Relaxed structures: Fm-3m PbF2(111) on P63/mmc MoTe2(0001)

3 cells of PbF2(111) on 4 of MoTe2(0001), with [11-2] along [11-20]; the film is strained by −1.8% and −1.8% in the plane and +2.1% along its normal. The learned potential PET-MAD placed the film on the substrate, for up to three pairs of terminations. DFT then relaxed up to 6 Å on each side of the interface, with the rest of the substrate held and the rest of the film rigid, and the same atoms of each slab alone.

The interface (36 F, 16 Mo, 18 Pb and 32 Te atoms), relaxed in r2SCAN+rVV10:
102
Lattice="7.0916 0 0 -3.5458 6.1415 0 0 0 60.48" pbc="T T F"
Te 1.768 1.024 6.882
Te 5.314 1.024 6.882
Te -0.005 4.094 6.882
Te 3.541 4.094 6.882
Mo -0.007 2.048 8.672
Mo 3.539 2.048 8.672
Mo -1.78 5.119 8.672
Mo 1.766 5.119 8.672
Te 1.767 1.024 10.466
Te 5.313 1.024 10.466
Te -0.006 4.094 10.466
Te 3.54 4.094 10.466
Te 0 2.047 13.944
Te 3.546 2.047 13.944
Te -1.773 5.118 13.944
Te 1.773 5.118 13.944
Mo 1.773 1.024 15.739
Mo 5.319 1.024 15.739
Mo 0 4.094 15.739
Mo 3.546 4.094 15.739
Te 0 2.047 17.534
Te 3.546 2.047 17.534
Te -1.773 5.118 17.534
Te 1.773 5.118 17.534
Te 1.773 1.024 21.063
Te 5.319 1.024 21.063
Te 0 4.094 21.063
Te 3.546 4.094 21.063
Mo 0 2.047 22.859
Mo 3.546 2.047 22.859
Mo -1.773 5.118 22.859
Mo 1.773 5.118 22.859
Te 1.773 1.024 24.654
Te 5.319 1.024 24.654
Te 0 4.094 24.654
Te 3.546 4.094 24.654
Te -0.008 2.05 28.161
Te 3.534 2.055 28.162
Te -1.774 5.118 28.16
Te 1.767 5.126 28.16
Mo 1.761 1.022 29.952
Mo 5.309 1.03 29.953
Mo 0.001 4.097 29.957
Mo 3.54 4.107 29.953
Te -0.009 2.049 31.746
Te 3.527 2.058 31.732
Te -1.767 5.115 31.748
Te 1.767 5.13 31.753
F 0.39 3.88 34.736
F -3.159 5.943 34.731
F 3.989 1.807 34.885
Pb -0.765 1.828 35.502
Pb 2.763 3.884 35.481
Pb -0.782 5.913 35.498
F 1.569 1.835 36.431
F -1.964 3.907 36.43
F 1.593 5.884 36.43
F -0.788 1.827 37.981
F 2.77 3.869 37.957
F -0.777 5.935 37.967
Pb 1.585 1.828 38.917
Pb -1.957 3.883 38.916
Pb 1.581 5.918 38.917
F 3.95 1.829 39.808
F 0.404 3.876 39.808
F -3.142 5.923 39.808
F 1.587 1.83 41.5
F -1.959 3.877 41.5
F 1.587 5.924 41.5
Pb 3.952 1.828 42.393
Pb 0.406 3.876 42.393
Pb -3.139 5.923 42.393
F -0.778 1.829 43.282
F 2.768 3.876 43.282
F -0.778 5.923 43.282
F 3.951 1.83 44.974
F 0.405 3.877 44.974
F -3.141 5.924 44.974
Pb -0.776 1.828 45.867
Pb 2.77 3.876 45.867
Pb -0.776 5.923 45.867
F 1.586 1.829 46.756
F -1.96 3.876 46.756
F 1.586 5.923 46.756
F -0.777 1.83 48.448
F 2.769 3.877 48.448
F -0.777 5.924 48.448
Pb 1.588 1.831 49.358
Pb -1.958 3.878 49.358
Pb 1.588 5.925 49.358
F 3.955 1.83 50.31
F 0.409 3.877 50.31
F -3.136 5.925 50.31
F 1.584 1.826 51.859
F -1.962 3.874 51.859
F 1.584 5.921 51.859
Pb 3.945 1.829 52.823
Pb 0.399 3.876 52.823
Pb -3.147 5.923 52.823
F -0.782 1.837 53.581
F 2.764 3.884 53.581
F -0.782 5.931 53.581

The strained slab of Fm-3m PbF2(111) alone (36 F and 18 Pb atoms), relaxed in r2SCAN+rVV10:
54
Lattice="7.0916 0 0 -3.5458 6.1415 0 0 0 32" pbc="T T F"
F 3.945 1.831 6.597
F 0.398 3.879 6.597
F -3.147 5.926 6.598
Pb -0.784 1.83 7.341
Pb 2.762 3.877 7.341
Pb -0.784 5.925 7.341
F 1.581 1.832 8.288
F -1.966 3.879 8.288
F 1.581 5.926 8.287
F -0.783 1.831 9.82
F 2.762 3.878 9.82
F -0.783 5.925 9.82
Pb 1.581 1.831 10.776
Pb -1.965 3.878 10.776
Pb 1.581 5.925 10.776
F 3.945 1.831 11.675
F 0.399 3.878 11.675
F -3.147 5.926 11.675
F 1.582 1.832 13.366
F -1.964 3.879 13.366
F 1.582 5.927 13.366
Pb 3.947 1.831 14.259
Pb 0.401 3.878 14.259
Pb -3.144 5.925 14.259
F -0.783 1.831 15.149
F 2.763 3.878 15.149
F -0.783 5.926 15.149
F 3.946 1.832 16.84
F 0.4 3.879 16.84
F -3.146 5.927 16.84
Pb -0.781 1.831 17.734
Pb 2.765 3.878 17.734
Pb -0.781 5.925 17.734
F 1.581 1.831 18.623
F -1.965 3.878 18.623
F 1.581 5.926 18.623
F -0.782 1.832 20.314
F 2.764 3.879 20.314
F -0.782 5.927 20.314
Pb 1.583 1.833 21.225
Pb -1.963 3.881 21.225
Pb 1.583 5.928 21.225
F 3.95 1.833 22.176
F 0.404 3.88 22.176
F -3.141 5.927 22.176
F 1.579 1.829 23.725
F -1.967 3.876 23.725
F 1.579 5.923 23.725
Pb 3.94 1.831 24.689
Pb 0.394 3.878 24.689
Pb -3.152 5.926 24.689
F -0.787 1.839 25.447
F 2.759 3.887 25.447
F -0.787 5.934 25.447
